Relaxed point defects in ScN5Mn4 (P3m1)

Each is one defect in a periodic cell, named by the atoms that it adds and removes. Nearby atoms may have rearranged, and its site needn't be the most stable one. Unless it was free, the lattice is the bulk crystal's, which may come from another functional.

One N vacancy (Mn32N39Sc8, net moment 1 μB), relaxed in r2SCAN:
79
Lattice="0 -0.0078 -12.8377 6.3661 -5.4463 -12.841 0 -10.8927 -25.6821" pbc="T T T"
Mn 4.778 -13.629 -43.253
Mn 1.599 -11.857 -40.712
Mn 4.775 -11.852 -40.726
N 3.195 -12.754 -39.785
Sc 4.774 -13.674 -38.321
Sc 3.189 -10.946 -38.313
N 1.589 -11.84 -37.275
N 4.785 -11.835 -37.289
Mn 1.597 -11.822 -35.494
Mn 4.789 -11.786 -35.498
N 3.188 -12.619 -34.907
N 1.572 -9.992 -34.915
N 4.871 -9.896 -34.916
Mn 3.173 -12.711 -32.966
Mn 1.611 -10.007 -32.982
Mn 4.778 -9.968 -32.95
N 4.775 -13.609 -32.289
N 3.176 -10.893 -32.261
Mn 3.174 -10.863 -30.403
Mn 1.588 -8.183 -30.412
Mn 4.802 -8.154 -30.403
N 4.739 -11.764 -29.853
N 0 -9.08 -29.873
N 3.213 -9.025 -29.853
N 1.623 -11.78 -29.841
Mn 0 -9.126 -27.905
Mn 3.181 -9.124 -27.887
Mn 1.591 -6.406 -27.885
Mn 4.768 -6.41 -27.871
N 1.585 -10.027 -26.957
N 4.783 -10.02 -26.953
N 0 -7.298 -26.959
N 3.171 -7.308 -26.944
Sc 1.592 -8.227 -25.48
Sc 4.757 -8.221 -25.485
Sc 0 -5.512 -25.489
Sc 3.178 -5.5 -25.472
N 3.183 -9.112 -24.469
N 0 -9.115 -24.438
N 1.581 -6.389 -24.448
N 4.777 -6.394 -24.434
Mn 0 -9.103 -22.654
Mn 3.213 -9.076 -22.654
Mn 4.769 -6.376 -22.653
Mn 1.577 -6.34 -22.657
N 0 -7.228 -22.081
N 3.178 -7.172 -22.065
N 4.795 -4.546 -22.074
N 1.495 -4.45 -22.075
Mn 0 -7.283 -20.127
Mn 3.193 -7.264 -20.125
Mn 4.755 -4.56 -20.141
Mn 1.588 -4.522 -20.109
N 1.591 -8.162 -19.448
N 4.783 -8.107 -19.419
N 0 -5.442 -19.435
N 3.19 -5.446 -19.42
Mn 0 -5.473 -17.567
Mn 3.192 -5.417 -17.562
Mn 1.564 -2.708 -17.562
N 1.627 -6.318 -17.012
N 4.743 -6.333 -17
N 0 -3.616 -17.007
N 3.154 -3.578 -17.012
Mn 0 -3.673 -15.048
Mn 3.185 -3.678 -15.046
N 1.583 -4.574 -14.112
N 4.781 -4.581 -14.116
N 0 -1.857 -14.11
Sc 1.609 -2.774 -12.644
Sc 0 -0.058 -12.639
N 0 -3.654 -11.576
N 3.183 -3.666 -11.628
Mn 0 -3.583 -9.841
Mn 3.153 -3.63 -9.813
N 0 -1.836 -9.234
Mn 0 -1.641 -7.209
N 1.583 -2.661 -6.578
Mn 0 -0.044 -4.756
